Relaxed structures from a DFT study of As on P's site at the coherent twin boundary on (111) in InP (F-43m); a rotation twin

They can include metastable forms, forms that only their symmetry keeps from distorting, and reference structures, such as a clean host or a free molecule. Many lattices were held, and may come from another functional. Learned potentials proposed many of the starting structures, and made any amorphous part.

A periodic cell with the fault and a point defect at one site (1 As, 120 In and 119 P atoms), relaxed in r2SCAN:
240
Lattice="12.6145 -7.283 0 0 14.566 0 0 0 34.3467" pbc="T T T"
P 6.307 -3.642 2.566
P 10.508 -3.64 2.56
P 0 -0.002 2.563
P 4.206 -0.001 2.563
P 8.41 -0.001 2.566
P 2.104 3.641 2.563
P 6.314 3.643 2.559
P 10.514 3.641 2.566
P 0.001 7.28 2.566
P 4.206 7.281 2.566
P 8.411 7.282 2.566
P 2.103 10.917 2.559
In 8.41 -4.856 3.423
In 12.61 -4.853 3.412
In 6.307 -1.214 3.425
In 10.512 -1.215 3.424
In 4.212 2.43 3.412
In 8.412 2.427 3.423
In 2.104 6.067 3.425
In 6.309 6.068 3.424
In 10.514 6.068 3.425
In 0.001 9.708 3.423
In 4.206 9.708 3.423
In 2.103 13.345 3.412
P 8.411 -4.855 5.998
P 12.608 -4.852 5.983
P 6.308 -1.214 6
P 10.513 -1.215 5.998
P 4.215 2.431 5.984
P 8.412 2.428 5.998
P 2.105 6.067 6
P 6.31 6.068 5.998
P 10.515 6.069 6
P 0.003 9.709 5.998
P 4.206 9.708 5.998
P 2.105 13.341 5.983
In 2.104 1.213 6.806
In 10.514 -6.069 6.86
In 4.206 -2.429 6.86
In 8.411 -2.428 6.862
In 6.31 1.214 6.86
In 10.514 1.213 6.859
In 0.001 4.854 6.861
In 4.208 4.854 6.86
In 8.413 4.855 6.862
In 2.104 8.495 6.862
In 6.309 8.496 6.859
In 0.003 12.136 6.86
P 8.409 -2.427 9.444
P 12.608 -2.416 9.443
As 2.104 1.214 9.443
P 6.324 1.214 9.443
P 10.514 1.213 9.441
P 12.609 4.841 9.442
P 4.214 4.868 9.443
P 8.414 4.856 9.443
P 2.104 8.494 9.443
P 6.309 8.497 9.441
P 10.498 8.496 9.443
P 4.214 12.125 9.442
In 12.572 -4.831 10.32
In 6.307 -1.213 10.301
In 10.506 -1.209 10.302
In 8.42 2.431 10.301
In 4.251 2.453 10.32
In 2.103 6.067 10.301
In 6.316 6.075 10.301
In 10.515 6.069 10.301
In 0 9.701 10.301
In 4.208 9.701 10.301
In 8.402 9.713 10.301
In 2.104 13.301 10.32
P 8.41 -4.854 12.877
P 12.608 -4.85 12.891
P 6.308 -1.214 12.875
P 10.511 -1.213 12.877
P 4.214 2.433 12.89
P 8.412 2.429 12.876
P 2.103 6.07 12.875
P 6.31 6.07 12.876
P 10.513 6.069 12.875
P 0.001 9.709 12.876
P 4.205 9.71 12.876
P 2.103 13.344 12.89
In 6.306 -3.642 13.734
In 10.506 -3.637 13.745
In -0.001 0 13.734
In 4.207 -0.001 13.734
In 8.41 0.002 13.734
In 2.103 3.644 13.734
In 6.315 3.646 13.745
In 10.514 3.641 13.734
In 0 7.282 13.734
In 4.207 7.282 13.734
In 8.411 7.285 13.734
In 2.103 10.918 13.745
P 6.306 -3.64 16.309
P 10.509 -3.639 16.317
P 0 0.001 16.309
P 4.205 0.001 16.309
P 8.409 0.001 16.309
P 2.102 3.643 16.309
P 6.311 3.644 16.317
P 10.513 3.642 16.309
P 0 7.283 16.309
P 4.205 7.283 16.309
P 8.41 7.284 16.309
P 2.102 10.922 16.317
In 10.512 -6.069 17.169
In 4.205 -2.427 17.169
In 8.406 -2.425 17.171
In 2.102 1.215 17.167
In 6.307 1.214 17.169
In 10.512 1.215 17.167
In 0 4.856 17.169
In 4.204 4.856 17.168
In 8.413 4.858 17.171
In 2.102 8.494 17.171
In 6.307 8.498 17.167
In 0 12.139 17.169
P 10.511 -6.068 19.743
P 4.204 -2.427 19.743
P 8.408 -2.426 19.745
P 2.102 1.215 19.742
P 6.306 1.214 19.743
P 10.511 1.215 19.742
P -0.001 4.856 19.743
P 4.204 4.856 19.743
P 8.41 4.857 19.745
P 2.102 8.496 19.745
P 6.307 8.498 19.742
P -0.001 12.139 19.743
In 8.409 -4.855 20.6
In 2.102 -1.213 20.6
In 6.306 -1.213 20.602
In 10.511 -1.213 20.6
In -0.001 2.428 20.6
In 4.204 2.428 20.6
In 8.409 2.428 20.6
In 2.102 6.069 20.602
In 6.306 6.07 20.6
In 10.512 6.07 20.602
In -0.001 9.711 20.6
In 4.204 9.711 20.6
P 8.408 -4.855 23.174
P 2.101 -1.213 23.174
P 6.306 -1.213 23.176
P 10.511 -1.213 23.174
P -0.001 2.428 23.174
P 4.204 2.428 23.174
P 8.408 2.428 23.174
P 12.613 2.428 23.174
P 2.101 6.069 23.175
P 6.306 6.07 23.174
P 10.511 6.07 23.176
P 4.204 9.711 23.174
In 6.306 -3.641 24.036
In 10.511 -3.641 24.036
In -0.001 0.001 24.036
In 4.203 0.001 24.036
In 8.408 0 24.036
In 12.613 0 24.036
In 2.101 3.641 24.036
In 6.306 3.642 24.036
In 10.511 3.642 24.036
In 4.204 7.283 24.036
In 8.408 7.283 24.036
In 2.101 10.925 24.036
P 6.306 -3.642 26.617
P 10.511 -3.642 26.617
P -0.001 0 26.617
P 4.203 0 26.617
P 8.408 0 26.617
P 12.613 0 26.617
P 2.101 3.641 26.617
P 6.306 3.641 26.617
P 10.511 3.641 26.617
P 4.204 7.283 26.617
P 8.408 7.283 26.617
P 2.101 10.924 26.617
In 8.408 -4.855 27.473
In 2.101 -1.214 27.473
In 6.306 -1.214 27.472
In 10.511 -1.214 27.473
In -0.001 2.428 27.473
In 4.204 2.428 27.473
In 8.409 2.428 27.473
In 2.101 6.069 27.472
In 6.306 6.069 27.473
In 10.511 6.069 27.472
In -0.001 9.71 27.473
In 4.204 9.71 27.473
P 8.408 -4.856 30.047
P 2.101 -1.214 30.047
P 6.306 -1.214 30.046
P 10.511 -1.214 30.047
P -0.001 2.427 30.047
P 4.204 2.427 30.047
P 8.409 2.427 30.047
P 2.102 6.068 30.046
P 6.306 6.069 30.047
P 10.512 6.069 30.046
P -0.001 9.71 30.047
P 4.204 9.71 30.047
In 10.511 -6.07 30.904
In 4.204 -2.428 30.904
In 8.408 -2.427 30.903
In 2.102 1.213 30.905
In 6.307 1.213 30.904
In 10.511 1.214 30.905
In -0.001 4.855 30.904
In 4.204 4.855 30.904
In 8.41 4.855 30.903
In 2.102 8.495 30.903
In 6.306 8.496 30.905
In -0.001 12.138 30.904
P 10.511 -6.07 33.478
P 8.407 -2.427 33.478
P 2.102 1.213 33.479
P 6.308 1.213 33.478
P 10.512 1.213 33.481
P -0.001 4.854 33.479
P 4.205 4.855 33.479
P 8.412 4.856 33.478
P 2.102 8.493 33.478
P 6.307 8.496 33.481
P 0 12.137 33.478
P 4.204 12.137 33.478
In 6.307 -3.642 34.338
In 10.51 -3.641 34.332
In 4.206 -0.001 34.336
In 8.409 0 34.338
In 2.102 3.641 34.336
In 6.309 3.642 34.332
In 10.513 3.641 34.338
In 0 7.282 34.338
In 4.205 7.282 34.338
In 8.41 7.282 34.338
In 2.102 10.921 34.332
In -0.001 14.565 34.335

A periodic cell with the fault and a point defect at one site (1 As, 120 In and 119 P atoms), relaxed in r2SCAN:
240
Lattice="12.6145 -7.283 0 0 14.566 0 0 0 34.3467" pbc="T T T"
P 6.307 -3.642 2.565
P 10.513 -3.641 2.565
P 0 -0.001 2.566
P 4.206 -0.011 2.551
P 8.411 -0.001 2.566
P 2.093 3.647 2.552
P 6.317 3.647 2.551
P 10.513 3.642 2.565
P 0 7.282 2.565
P 4.205 7.284 2.566
P 8.411 7.283 2.565
P 2.104 10.924 2.565
In 8.41 -4.855 3.421
In 2.102 -1.214 3.424
In 6.309 -1.214 3.424
In 10.513 -1.214 3.426
In 0 2.427 3.423
In 4.205 2.428 3.365
In 8.411 2.427 3.423
In 2.104 6.071 3.424
In 6.307 6.07 3.423
In 10.512 6.069 3.426
In 0.001 9.711 3.421
In 4.206 9.712 3.426
P 8.412 -4.856 5.996
P 12.601 -4.854 5.998
P 6.316 -1.228 5.999
P 10.515 -1.215 6.001
As 4.207 2.427 5.996
P 8.426 2.429 5.998
P 2.096 6.082 5.999
P 6.317 6.082 5.998
P 10.512 6.068 6
P 0.002 9.71 5.996
P 4.207 9.712 6.001
P 2.097 13.338 5.999
In 4.207 -2.427 6.866
In 8.418 -2.435 6.863
In 2.06 1.188 6.879
In 6.353 1.188 6.879
In 10.523 1.212 6.863
In 12.61 4.849 6.863
In 0.003 4.855 6.866
In 4.207 4.906 6.879
In 8.411 4.855 6.866
In 2.102 8.506 6.863
In 6.312 8.505 6.863
In 10.505 8.494 6.863
P 10.512 -6.07 9.445
P 4.207 -2.426 9.448
P 8.413 -2.429 9.445
P 10.515 1.213 9.445
P 0.003 4.854 9.447
P 8.41 4.854 9.447
P 2.104 8.498 9.445
P 6.31 8.498 9.445
P 0 12.137 9.445
P 2.096 1.209 9.456
P 6.317 1.209 9.456
P 4.206 4.864 9.457
In 8.411 -4.856 10.303
In 12.611 -4.855 10.308
In 6.311 -1.218 10.308
In 10.514 -1.215 10.302
In 4.206 2.427 10.29
In 8.416 2.428 10.308
In 2.101 6.073 10.308
In 6.311 6.073 10.307
In 10.513 6.068 10.302
In 0.001 9.71 10.303
In 4.206 9.711 10.302
In 2.102 13.347 10.308
P 8.411 -4.855 12.878
P 6.309 -1.216 12.881
P 10.513 -1.214 12.877
P -0.001 2.428 12.881
P 4.206 2.427 12.868
P 8.413 2.428 12.881
P 2.102 6.07 12.881
P 6.31 6.07 12.88
P 10.513 6.069 12.876
P 0.001 9.711 12.878
P 4.206 9.71 12.876
P 2.103 13.35 12.881
In 10.512 -3.641 13.737
In 0.001 -0.001 13.735
In 4.206 0.001 13.732
In 8.411 0 13.735
In 2.105 3.64 13.732
In 6.307 3.64 13.732
In 10.515 3.642 13.737
In 0 7.284 13.737
In 4.206 7.283 13.735
In 8.412 7.284 13.737
In 2.104 10.922 13.737
In 6.308 10.922 13.737
P 6.308 -3.642 16.311
P 10.512 -3.641 16.311
P 0.001 0 16.31
P 4.206 0.001 16.308
P 8.41 0 16.31
P 2.104 3.641 16.307
P 6.307 3.641 16.307
P 10.513 3.642 16.311
P 0 7.283 16.311
P 4.205 7.283 16.31
P 8.411 7.283 16.311
P 2.103 10.924 16.311
In 10.513 -6.069 17.168
In 4.205 -2.427 17.167
In 8.41 -2.428 17.168
In 2.103 1.214 17.167
In 6.308 1.214 17.167
In 10.512 1.214 17.168
In 0.001 4.855 17.167
In 4.205 4.855 17.167
In 8.409 4.855 17.167
In 2.103 8.496 17.168
In 6.308 8.496 17.168
In 0.001 12.139 17.169
P 10.512 -6.069 19.743
P 4.205 -2.427 19.741
P 8.41 -2.427 19.743
P 2.103 1.214 19.742
P 6.307 1.214 19.742
P 10.512 1.214 19.743
P 0 4.855 19.742
P 4.205 4.855 19.742
P 8.409 4.855 19.741
P 2.102 8.497 19.743
P 6.307 8.497 19.743
P 0 12.139 19.743
In 8.409 -4.855 20.6
In 2.103 -1.214 20.6
In 6.307 -1.214 20.599
In 10.512 -1.214 20.599
In 0 2.428 20.6
In 4.205 2.428 20.599
In 8.409 2.428 20.6
In 2.102 6.069 20.6
In 6.307 6.069 20.599
In 10.511 6.069 20.599
In 0 9.711 20.6
In 4.205 9.711 20.599
P 8.409 -4.855 23.174
P 2.102 -1.213 23.173
P 6.306 -1.213 23.173
P 10.512 -1.214 23.173
P -0.001 2.428 23.173
P 4.204 2.428 23.173
P 8.409 2.428 23.173
P 2.102 6.069 23.173
P 6.307 6.069 23.173
P 10.511 6.069 23.173
P -0.001 9.711 23.174
P 4.204 9.711 23.173
In 6.306 -3.641 24.035
In 10.511 -3.641 24.035
In -0.001 0 24.034
In 4.204 0 24.035
In 8.409 0 24.034
In 2.102 3.642 24.035
In 6.306 3.642 24.035
In 10.511 3.642 24.035
In -0.001 7.283 24.035
In 4.204 7.283 24.034
In 8.409 7.283 24.035
In 2.101 10.925 24.035
P 6.306 -3.641 26.616
P 10.51 -3.641 26.616
P -0.001 0.001 26.615
P 4.203 0.001 26.616
P 8.408 0.001 26.614
P 12.613 0.001 26.616
P 2.101 3.642 26.616
P 6.306 3.642 26.616
P 10.511 3.642 26.616
P 4.203 7.283 26.615
P 8.409 7.284 26.616
P 2.101 10.925 26.616
In 8.408 -4.855 27.473
In 12.613 -4.855 27.472
In 2.101 -1.213 27.472
In 6.306 -1.213 27.471
In 10.51 -1.213 27.471
In 4.204 2.428 27.473
In 8.409 2.428 27.472
In 2.101 6.07 27.472
In 6.306 6.07 27.472
In 10.512 6.07 27.471
In -0.001 9.711 27.473
In 4.204 9.71 27.471
P 8.408 -4.855 30.047
P 12.613 -4.854 30.046
P 2.101 -1.213 30.046
P 6.306 -1.213 30.045
P 10.508 -1.212 30.044
P 4.203 2.428 30.047
P 8.409 2.428 30.045
P 12.613 2.428 30.047
P 2.101 6.07 30.046
P 6.306 6.07 30.046
P 10.513 6.071 30.045
P 4.203 9.709 30.044
In 10.511 -6.068 30.904
In 8.408 -2.427 30.904
In 12.61 -2.425 30.898
In 2.101 1.214 30.903
In 6.306 1.214 30.903
In 10.51 1.215 30.904
In 4.203 4.857 30.903
In 8.411 4.857 30.899
In 2.101 8.497 30.905
In 6.306 8.497 30.904
In -0.001 12.139 30.905
In 4.203 12.136 30.898
P 10.512 -6.068 33.48
P 8.408 -2.427 33.479
P 12.608 -2.424 33.472
P 2.101 1.214 33.478
P 6.306 1.214 33.477
P 10.51 1.215 33.48
P 4.204 4.856 33.478
P 8.414 4.859 33.472
P 2.101 8.496 33.48
P 6.307 8.497 33.479
P 0 12.139 33.48
P 4.203 12.133 33.472
In 6.306 -3.642 34.336
In 10.51 -3.64 34.337
In 0 0.001 34.337
In 4.204 -0.007 34.326
In 8.408 0.001 34.337
In 12.613 0.001 34.337
In 2.095 3.646 34.326
In 6.313 3.646 34.326
In 10.512 3.643 34.337
In 4.204 7.283 34.337
In 8.41 7.284 34.337
In 2.102 10.924 34.337

A periodic cell with the fault and a point defect at one site (1 As, 120 In and 119 P atoms), relaxed in r2SCAN:
240
Lattice="12.6145 -7.283 0 0 14.566 0 0 0 34.3467" pbc="T T T"
P 10.513 -3.643 2.564
P 0.003 -0.002 2.565
P 4.208 -0.002 2.565
P 8.412 -0.002 2.565
P 2.105 3.639 2.565
P 6.309 3.639 2.565
P 10.516 3.641 2.564
P 0.001 7.282 2.564
P 4.207 7.281 2.565
P 8.414 7.282 2.564
P 2.105 10.921 2.564
P 6.31 10.921 2.564
In 8.413 -4.857 3.424
In 6.31 -1.218 3.42
In 10.514 -1.215 3.423
In 0.001 2.427 3.42
In 4.208 2.426 3.425
In 8.414 2.427 3.42
In 2.103 6.068 3.42
In 6.311 6.068 3.42
In 10.515 6.068 3.423
In 0.003 9.709 3.424
In 4.208 9.708 3.423
In 2.105 13.349 3.42
P 8.413 -4.857 5.998
P 6.311 -1.219 5.993
P 10.515 -1.216 5.998
P -0.001 2.427 5.994
P 4.207 2.425 5.999
P 8.416 2.427 5.993
P 2.103 6.069 5.993
P 6.313 6.07 5.993
P 10.514 6.067 5.998
P 0.003 9.709 5.998
P 4.207 9.709 5.998
P 2.105 13.346 5.993
In 2.1 1.209 6.85
In 6.316 1.209 6.849
In 4.208 4.859 6.849
In 10.514 -6.071 6.861
In 4.208 -2.429 6.859
In 8.413 -2.43 6.86
In 10.515 1.212 6.86
In 0.003 4.853 6.859
In 8.412 4.853 6.859
In 2.105 8.495 6.86
In 6.31 8.496 6.86
In 0.002 12.136 6.86
P 10.514 -6.07 9.442
P 4.206 -2.43 9.441
P 8.412 -2.429 9.442
P 2.095 1.207 9.429
P 6.318 1.207 9.429
P 10.514 1.212 9.441
P 0.001 4.854 9.441
P 4.207 4.865 9.428
P 8.412 4.855 9.441
P 2.104 8.495 9.441
P 6.309 8.496 9.442
P 0.001 12.137 9.441
In 4.206 2.427 10.243
In 8.411 -4.857 10.297
In 2.105 -1.217 10.298
In 6.308 -1.216 10.298
In 10.513 -1.215 10.299
In 0.001 2.428 10.299
In 8.412 2.428 10.298
In 2.103 6.068 10.298
In 6.31 6.068 10.298
In 10.514 6.068 10.3
In 0.001 9.709 10.297
In 4.206 9.708 10.299
P 8.409 -4.855 12.872
P 12.599 -4.855 12.874
P 6.314 -1.227 12.873
P 10.509 -1.213 12.874
As 4.204 2.428 12.874
P 8.424 2.427 12.873
P 12.613 2.428 12.872
P 2.094 6.083 12.873
P 6.314 6.083 12.874
P 10.513 6.07 12.874
P 4.204 9.709 12.873
P 2.093 13.34 12.873
In 10.503 -3.638 13.734
In 0 0.001 13.734
In 8.408 0 13.733
In 12.607 0.006 13.733
In 10.52 3.644 13.733
In 4.204 7.282 13.734
In 8.416 7.289 13.734
In 2.099 10.915 13.733
In 6.308 10.915 13.733
In 4.204 -0.051 13.751
In 2.058 3.667 13.751
In 6.35 3.667 13.751
P 12.612 -7.282 16.309
P 10.509 -3.639 16.309
P 4.203 -0.008 16.322
P 8.408 0.001 16.308
P 12.611 0.001 16.309
P 2.093 3.647 16.323
P 6.313 3.647 16.322
P 10.511 3.644 16.309
P 4.203 7.285 16.308
P 8.41 7.285 16.31
P 2.101 10.924 16.309
P 6.305 10.924 16.309
In 10.51 -6.067 17.168
In 8.406 -2.427 17.168
In 12.606 -2.423 17.177
In 2.099 1.214 17.167
In 6.306 1.214 17.167
In 10.51 1.216 17.168
In 4.203 4.858 17.167
In 8.414 4.86 17.178
In 2.099 8.497 17.167
In 6.306 8.497 17.168
In -0.001 12.138 17.167
In 4.203 12.131 17.177
P 10.51 -6.067 19.743
P 8.407 -2.426 19.743
P 2.1 1.215 19.743
P 6.305 1.215 19.743
P 10.509 1.216 19.743
P 4.203 4.857 19.743
P 12.613 4.857 19.743
P 2.1 8.497 19.742
P 6.305 8.498 19.743
P 4.203 12.136 19.75
P 12.609 -2.425 19.75
P 8.41 4.858 19.75
In 8.408 -4.854 20.6
In 12.613 -4.854 20.601
In 2.1 -1.213 20.601
In 6.305 -1.212 20.601
In 10.507 -1.211 20.604
In 4.202 2.429 20.6
In 8.407 2.429 20.602
In 12.612 2.429 20.6
In 2.101 6.07 20.601
In 6.305 6.071 20.602
In 10.513 6.072 20.604
In 4.202 9.709 20.603
P 8.408 -4.854 23.175
P 12.613 -4.855 23.175
P 2.101 -1.213 23.175
P 6.306 -1.212 23.175
P 10.509 -1.212 23.177
P 4.203 2.429 23.174
P 8.408 2.428 23.176
P 12.613 2.429 23.174
P 2.101 6.07 23.175
P 6.306 6.07 23.176
P 10.511 6.071 23.177
P 4.203 9.71 23.177
In 6.306 -3.641 24.037
In 10.511 -3.641 24.037
In -0.001 0.001 24.039
In 4.203 0.001 24.036
In 8.407 0.001 24.039
In 12.613 0.001 24.037
In 2.101 3.642 24.036
In 6.305 3.642 24.037
In 10.51 3.642 24.037
In 4.203 7.283 24.038
In 8.408 7.284 24.037
In 2.101 10.925 24.036
P 6.307 -3.641 26.618
P 10.512 -3.641 26.618
P 0 0 26.619
P 4.205 0 26.617
P 8.409 0 26.619
P 2.102 3.641 26.617
P 6.307 3.642 26.618
P 10.512 3.642 26.618
P 0 7.283 26.618
P 4.205 7.283 26.619
P 8.409 7.283 26.618
P 2.102 10.925 26.617
In 8.41 -4.855 27.474
In 2.103 -1.214 27.474
In 6.307 -1.213 27.474
In 10.512 -1.214 27.474
In 0 2.428 27.474
In 4.205 2.428 27.474
In 8.409 2.428 27.474
In 2.102 6.069 27.474
In 6.307 6.069 27.474
In 10.512 6.069 27.474
In 0 9.711 27.474
In 4.205 9.711 27.474
P 8.41 -4.856 30.048
P 2.104 -1.214 30.048
P 6.308 -1.214 30.048
P 10.513 -1.214 30.048
P 0.001 2.427 30.048
P 4.206 2.427 30.048
P 8.41 2.427 30.048
P 2.103 6.068 30.048
P 6.308 6.068 30.048
P 10.513 6.069 30.048
P 0.001 9.71 30.048
P 4.206 9.71 30.048
In 10.513 -6.069 30.905
In 4.206 -2.428 30.905
In 8.411 -2.428 30.905
In 2.103 1.213 30.905
In 6.308 1.213 30.905
In 10.513 1.214 30.905
In 0.001 4.855 30.905
In 4.206 4.855 30.905
In 8.411 4.855 30.906
In 2.104 8.496 30.905
In 6.308 8.496 30.905
In 0.001 12.138 30.905
P 10.514 -6.07 33.479
P 4.207 -2.429 33.48
P 8.411 -2.429 33.479
P 2.104 1.212 33.48
P 6.309 1.212 33.48
P 10.514 1.213 33.479
P 0.002 4.854 33.48
P 4.207 4.854 33.48
P 8.412 4.854 33.48
P 2.104 8.495 33.479
P 6.309 8.495 33.479
P 0.003 12.137 33.479
In 6.309 -3.643 34.336
In 10.514 -3.642 34.336
In 0.002 -0.001 34.337
In 4.207 -0.001 34.337
In 8.412 -0.001 34.337
In 2.105 3.64 34.337
In 6.309 3.64 34.337
In 10.515 3.641 34.336
In 0.002 7.282 34.336
In 4.207 7.282 34.337
In 8.413 7.282 34.337
In 2.105 10.922 34.336

A periodic cell with the fault and a point defect at one site (1 As, 120 In and 119 P atoms), relaxed in r2SCAN:
240
Lattice="12.6145 -7.283 0 0 14.566 0 0 0 34.3467" pbc="T T T"
P 6.31 -3.642 2.567
P 10.504 -3.627 2.567
As 0 0 2.566
P 4.221 0.001 2.567
P 8.41 0.001 2.564
P 6.305 3.641 2.567
P 10.505 3.628 2.567
P 2.111 3.656 2.567
P 0 7.287 2.567
P 4.205 7.284 2.564
P 8.394 7.284 2.567
P 2.11 10.911 2.567
In 8.411 -4.855 3.428
In 2.147 -1.239 3.444
In 6.317 -1.216 3.427
In 10.511 -1.204 3.427
In 4.204 2.428 3.428
In 8.403 2.422 3.427
In 0.001 2.48 3.444
In 10.468 6.044 3.444
In 2.105 6.079 3.427
In 6.299 6.066 3.427
In 0 9.713 3.428
In 4.213 9.705 3.427
P 8.41 -4.853 6.002
P 2.111 -1.217 6.015
P 6.309 -1.214 6.002
P 10.513 -1.21 6.002
P 0.001 2.439 6.015
P 4.206 2.43 6.002
P 8.408 2.429 6.002
P 2.103 6.073 6.002
P 6.306 6.069 6.002
P 10.505 6.066 6.015
P 0.001 9.712 6.002
P 4.208 9.712 6.002
In 10.512 -6.067 6.864
In 4.212 -2.43 6.874
In 8.412 -2.425 6.865
In 2.105 1.216 6.864
In 6.308 1.213 6.865
In 10.511 1.217 6.865
In 0.001 4.865 6.874
In 4.204 4.858 6.865
In 8.404 4.853 6.874
In 2.105 8.5 6.865
In 6.308 8.496 6.864
In 0.001 12.139 6.864
P 10.513 -6.067 9.445
P 8.412 -2.426 9.446
P 2.103 1.216 9.446
P 6.307 1.215 9.446
P 10.512 1.217 9.446
P 4.205 4.857 9.446
P 2.104 8.5 9.446
P 6.309 8.498 9.446
P 0.001 12.141 9.446
P 4.208 -2.427 9.453
P 0.001 4.86 9.453
P 8.408 4.856 9.453
In 8.411 -4.854 10.302
In 2.103 -1.212 10.301
In 6.31 -1.212 10.304
In 10.512 -1.21 10.304
In 0.001 2.43 10.302
In 4.205 2.429 10.302
In 8.409 2.427 10.304
In 2.104 6.073 10.304
In 6.306 6.071 10.304
In 10.512 6.071 10.301
In 0.001 9.713 10.302
In 4.207 9.71 10.304
P 8.411 -4.854 12.876
P 2.103 -1.212 12.876
P 6.309 -1.212 12.878
P 10.513 -1.212 12.878
P 0.001 2.429 12.876
P 4.206 2.429 12.876
P 8.411 2.428 12.878
P 2.104 6.071 12.878
P 6.308 6.071 12.878
P 10.513 6.071 12.876
P 0.001 9.712 12.876
P 4.206 9.711 12.878
In 6.308 -3.64 13.734
In 10.513 -3.64 13.733
In 0.001 0.001 13.733
In 4.205 0.001 13.733
In 8.41 0.001 13.736
In 2.103 3.643 13.733
In 6.308 3.643 13.734
In 10.513 3.643 13.733
In 0.001 7.285 13.734
In 4.206 7.284 13.736
In 8.411 7.284 13.733
In 2.103 10.926 13.733
P 6.308 -3.641 16.309
P 10.513 -3.641 16.308
P 0.001 0.001 16.308
P 4.206 0.001 16.308
P 8.41 0.001 16.31
P 2.103 3.642 16.308
P 6.308 3.642 16.309
P 10.513 3.642 16.308
P 0.001 7.284 16.309
P 4.206 7.284 16.31
P 8.411 7.284 16.308
P 2.103 10.925 16.308
In 10.513 -6.069 17.166
In 4.205 -2.427 17.166
In 8.41 -2.428 17.166
In 2.103 1.214 17.166
In 6.307 1.215 17.166
In 10.513 1.215 17.166
In 0.001 4.856 17.166
In 4.205 4.855 17.166
In 8.41 4.856 17.166
In 2.103 8.498 17.166
In 6.308 8.498 17.166
In 0.001 12.139 17.166
P 10.512 -6.07 19.741
P 4.205 -2.428 19.741
P 8.41 -2.428 19.741
P 2.103 1.213 19.741
P 6.307 1.214 19.741
P 10.513 1.214 19.741
P 0 4.855 19.741
P 4.205 4.855 19.741
P 8.41 4.855 19.741
P 2.103 8.497 19.741
P 6.308 8.497 19.741
P 0 12.138 19.741
In 8.41 -4.856 20.598
In 2.103 -1.214 20.598
In 6.308 -1.214 20.598
In 10.512 -1.214 20.598
In 0 2.427 20.598
In 4.205 2.427 20.599
In 8.41 2.427 20.598
In 2.103 6.069 20.598
In 6.308 6.069 20.598
In 10.512 6.069 20.598
In 0 9.71 20.598
In 4.205 9.71 20.598
P 8.41 -4.856 23.172
P 2.102 -1.215 23.172
P 6.307 -1.215 23.171
P 10.512 -1.215 23.171
P 0 2.426 23.172
P 4.205 2.427 23.172
P 8.41 2.426 23.171
P 2.103 6.068 23.171
P 6.307 6.069 23.171
P 10.512 6.068 23.172
P 0 9.709 23.172
P 4.205 9.709 23.171
In 6.306 -3.642 24.032
In 10.512 -3.642 24.033
In 0 -0.001 24.034
In 4.205 -0.001 24.033
In 8.41 -0.001 24.034
In 2.102 3.64 24.033
In 6.308 3.641 24.032
In 10.512 3.64 24.033
In 0 7.281 24.033
In 4.205 7.282 24.034
In 8.409 7.282 24.033
In 2.103 10.923 24.033
P 6.305 -3.641 26.613
P 10.512 -3.643 26.614
P 4.205 -0.001 26.614
P 8.41 -0.001 26.615
P 2.103 3.64 26.614
P 6.31 3.642 26.613
P 10.512 3.64 26.614
P 0 7.279 26.613
P 4.205 7.282 26.615
P 8.409 7.282 26.614
P 2.102 10.923 26.614
P 0 14.565 26.615
In 8.407 -4.855 27.467
In 2.103 -1.215 27.47
In 6.307 -1.215 27.472
In 10.512 -1.216 27.472
In 0 2.427 27.47
In 4.208 2.428 27.466
In 8.41 2.426 27.472
In 2.103 6.067 27.472
In 6.308 6.068 27.472
In 10.512 6.068 27.47
In 0 9.707 27.467
In 4.204 9.709 27.472
P 8.404 -4.854 30.04
P 2.102 -1.215 30.044
P 6.306 -1.214 30.046
P 10.512 -1.216 30.046
P 0 2.427 30.044
P 4.21 2.429 30.04
P 8.41 2.427 30.046
P 2.102 6.067 30.046
P 6.308 6.069 30.046
P 10.512 6.068 30.044
P 0 9.704 30.04
P 4.204 9.71 30.046
In 10.506 -6.067 30.893
In 4.204 -2.428 30.903
In 8.409 -2.428 30.904
In 2.108 1.216 30.893
In 6.308 1.213 30.904
In 10.512 1.212 30.904
In 0 4.854 30.903
In 4.206 4.855 30.904
In 8.41 4.855 30.903
In 2.102 8.495 30.904
In 6.306 8.496 30.904
In 0 12.13 30.893
P 10.503 -6.064 33.465
P 4.206 -2.428 33.479
P 8.409 -2.428 33.479
P 2.112 1.219 33.465
P 6.307 1.214 33.479
P 10.512 1.213 33.479
P 0 4.856 33.479
P 4.205 4.855 33.479
P 8.409 4.855 33.479
P 2.102 8.496 33.479
P 6.307 8.497 33.479
P 0 12.127 33.465
In 6.308 -3.642 34.338
In 10.513 -3.641 34.337
In 0 0 34.281
In 4.206 -0.002 34.337
In 8.41 0 34.336
In 2.102 3.642 34.337
In 6.307 3.641 34.338
In 10.511 3.641 34.337
In 0 7.284 34.338
In 4.205 7.283 34.336
In 8.409 7.281 34.337
In 2.104 10.924 34.337
